Relaxed structures: Cu10Sn3 with In on 2 of 6 Sn sites

The cell and atoms relaxed within their starting symmetry. The learned potential PET-MAD chose the sites of any additives.

The crystal (Cu20In2Sn4), relaxed in r2SCAN:
{"group": "P2_1/m", "cell": {"a": 7.232, "b": 7.888, "c": 7.256, "beta": 119.89}, "sites": [["Cu", "2a", 0, 0, 0], ["Cu", "2e", 0.3323, 0.75, 0.6667], ["Cu", "4f", 0.0265, 0.5835, 0.6697], ["Cu", "4f", 0.3292, 0.5837, 0.3566], ["Cu", "4f", 0.3351, 0.0746, 0.6693], ["Cu", "4f", 0.3566, 0.084, 0.0277], ["In", "2e", 0.3152, 0.75, 0.0232], ["Sn", "2e", 0.024, 0.25, 0.7063], ["Sn", "2e", 0.2949, 0.25, 0.3193]]}
